Relaxed crystal structures

Cs2P3 (Fmmm), relaxed in PBE:
{"group": "Fmmm", "cell": {"a": 9.572, "b": 10.158, "c": 15.338}, "sites": [["Cs", "8f", 0.25, 0.25, 0.25], ["Cs", "8h", 0, 0.2187, 0], ["P", "8i", 0, 0, 0.3578], ["P", "16n", 0.1961, 0, 0.4292]]}

Cs2As3 (Fmmm), relaxed in PBE:
{"group": "Fmmm", "cell": {"a": 9.851, "b": 10.643, "c": 16.015}, "sites": [["Cs", "8f", 0.25, 0.25, 0.25], ["Cs", "8h", 0, 0.2318, 0], ["As", "8i", 0, 0, 0.3484], ["As", "16n", 0.2121, 0, 0.4246]]}

Cs2Te3 (Fmmm), relaxed in PBE:
{"group": "Fmmm", "cell": {"a": 9.541, "b": 11.749, "c": 18.961}, "sites": [["Cs", "8f", 0.25, 0.25, 0.25], ["Cs", "8h", 0, 0.2974, 0], ["Te", "8i", 0, 0, 0.2963], ["Te", "16n", 0.2374, 0, 0.3831]]}

CsKTe3 (Pmmm), relaxed in PBE:
{"group": "Pmmm", "cell": {"a": 4.436, "b": 5.565, "c": 8.563}, "sites": [["Cs", "1a", 0, 0, 0], ["K", "1d", 0.5, 0, 0.5], ["Te", "1g", 0, 0.5, 0.5], ["Te", "2t", 0.5, 0.5, 0.2439]]}

Ba2Bi3 (Fmmm), relaxed in PBE:
{"group": "Fmmm", "cell": {"a": 9.444, "b": 10.335, "c": 16.342}, "sites": [["Ba", "8f", 0.25, 0.25, 0.25], ["Ba", "8h", 0, 0.2831, 0], ["Bi", "8i", 0, 0, 0.3199], ["Bi", "16n", 0.3187, 0, 0.4023]]}

Ba2Bi3 (Pmmm), relaxed in PBE:
{"group": "Pmmm", "cell": {"a": 4.75, "b": 5.233, "c": 8.213}, "sites": [["Ba", "1a", 0, 0, 0], ["Ba", "1d", 0.5, 0, 0.5], ["Bi", "1g", 0, 0.5, 0.5], ["Bi", "2t", 0.5, 0.5, 0.1944]]}

Ba2Sb3 (Fmmm), relaxed in PBE:
{"group": "Fmmm", "cell": {"a": 9.12, "b": 10.117, "c": 16.021}, "sites": [["Ba", "8f", 0.25, 0.25, 0.25], ["Ba", "8h", 0, 0.2807, 0], ["Sb", "8i", 0, 0, 0.3268], ["Sb", "16n", 0.3133, 0, 0.4063]]}

Ba2Bi2Te (Fmmm), relaxed in PBE:
{"group": "Fmmm", "cell": {"a": 9.851, "b": 9.795, "c": 16.592}, "sites": [["Ba", "8f", 0.25, 0.25, 0.25], ["Ba", "8h", 0, 0.2931, 0], ["Te", "8i", 0, 0, 0.3167], ["Bi", "16n", 0.3406, 0, 0.4054]]}

Ba2Sb2As (Fmmm), relaxed in PBE:
{"group": "Fmmm", "cell": {"a": 8.814, "b": 9.893, "c": 15.961}, "sites": [["Ba", "8f", 0.25, 0.25, 0.25], ["Ba", "8h", 0, 0.2863, 0], ["As", "8i", 0, 0, 0.3351], ["Sb", "16n", 0.3073, 0, 0.4061]]}

BaLaSb3 (Fmmm), relaxed in PBE:
{"group": "Fmmm", "cell": {"a": 9.376, "b": 9.208, "c": 16.208}, "sites": [["Ba", "8f", 0.25, 0.25, 0.25], ["La", "8h", 0, 0.271, 0], ["Sb", "8i", 0, 0, 0.3451], ["Sb", "16n", 0.3183, 0, 0.4098]]}

BaSrSb2As (Fmmm), relaxed in PBE:
{"group": "Fmmm", "cell": {"a": 8.824, "b": 9.487, "c": 15.935}, "sites": [["Ba", "8f", 0.25, 0.25, 0.25], ["Sr", "8h", 0, 0.2872, 0], ["As", "8i", 0, 0, 0.3443], ["Sb", "16n", 0.3131, 0, 0.4078]]}

Ba2BiAs2 (Fmmm), relaxed in PBE:
{"group": "Fmmm", "cell": {"a": 9.529, "b": 9.662, "c": 15.059}, "sites": [["Ba", "8f", 0.25, 0.25, 0.25], ["Ba", "8h", 0, 0.255, 0], ["Bi", "8i", 0, 0, 0.3208], ["As", "16n", 0.2719, 0, 0.4169]]}

Ba2Bi3 (Immm), relaxed in PBE:
{"group": "Immm", "cell": {"a": 4.866, "b": 7.962, "c": 10.259}, "sites": [["Ba", "4i", 0, 0, 0.2776], ["Bi", "2b", 0, 0.5, 0.5], ["Bi", "4g", 0, 0.2944, 0]]}
